Relaxed structures: GaAs0.8125P0.1875/In0.5Ga0.5As0.1875P0.8125 on GaAs(001)

Each layer is strained to the substrate's lattice, and an alloy is one quasirandom cell.

A superlattice of the two layers (As24Ga34In14P24), relaxed in r2SCAN:
96
Lattice="7.9917 0 0 0 7.9917 0 0 0 33.9428" pbc="T T T"
Ga 0.024 4.022 0.736
Ga 3.982 4.015 0.726
Ga 0.033 7.972 0.714
Ga 3.97 7.978 0.725
As 5.993 4.026 2.112
As 5.997 7.964 2.096
As 2.007 4.007 2.153
As 2.001 7.984 2.154
Ga 1.997 2 3.527
Ga 5.998 1.996 3.475
Ga 5.957 5.998 3.547
Ga 2.041 5.994 3.565
As 4.01 1.997 4.892
As 7.981 1.998 4.912
P 4.002 5.995 4.901
As 7.99 5.995 4.923
Ga 4.001 7.948 6.25
Ga 7.989 0 6.319
Ga 4.001 4.041 6.251
Ga 7.988 3.996 6.318
As 2.021 4.001 7.685
As 5.972 4.003 7.69
As 2.023 7.986 7.682
As 5.97 7.984 7.687
Ga 2.052 1.995 9.082
Ga 5.939 1.996 9.082
Ga 2.044 5.996 9.094
Ga 5.947 5.995 9.094
P 3.997 1.996 10.433
As 7.989 1.99 10.443
P 3.999 5.993 10.437
As 7.988 6 10.451
Ga 4.001 0.001 11.742
Ga 3.997 3.992 11.742
Ga 7.989 3.997 11.835
Ga 7.983 7.988 11.865
As 2.026 3.998 13.179
As 5.963 3.99 13.193
As 2.043 7.983 13.191
As 5.944 7.99 13.226
Ga 2.031 1.998 14.57
Ga 5.954 2.011 14.623
Ga 2.067 5.986 14.597
Ga 5.914 5.972 14.617
As 0.023 1.982 15.934
As 0.004 6.003 15.893
As 3.963 2.071 16.043
P 3.98 5.92 15.997
In 0.071 4.014 17.519
Ga 3.929 4.062 17.452
In 3.986 7.932 17.536
In 0.022 7.966 17.564
As 5.874 4.001 18.887
P 2.129 4.096 18.984
P 5.991 7.989 19.041
P 2.014 7.888 19.1
In 2.05 2.024 20.461
In 5.943 2.01 20.529
Ga 2.048 5.966 20.451
In 5.96 5.981 20.532
P 0.136 5.892 21.83
P 0.022 2.096 21.953
P 3.87 5.995 21.964
P 3.971 1.978 22.091
Ga 0.092 4.036 23.269
Ga 3.915 4.02 23.301
In 0.036 7.949 23.313
Ga 3.944 7.946 23.348
As 6.004 4.104 24.572
P 1.994 4.004 24.692
P 5.887 7.876 24.683
P 2.091 7.983 24.789
Ga 1.995 2.02 26.03
In 5.991 1.992 26.076
Ga 2.019 5.972 26.054
Ga 5.95 5.995 26.087
P 0.004 6.011 27.307
P 0.125 1.982 27.426
P 3.969 5.907 27.434
As 3.866 2.101 27.564
In 0.079 4.04 28.868
Ga 3.904 4.096 28.944
In 0.062 7.948 28.919
In 3.953 7.917 28.973
As 5.913 4.01 30.292
P 6.019 -0.001 30.385
P 2.07 4.135 30.434
P 1.99 7.874 30.539
In 2.013 2.032 31.863
In 5.987 1.99 31.899
Ga 2.009 5.981 31.924
In 5.999 6.013 31.912
P 0.102 5.982 33.331
P 3.908 5.996 33.342
P 0.015 2.015 33.407
P 3.989 2.001 33.418
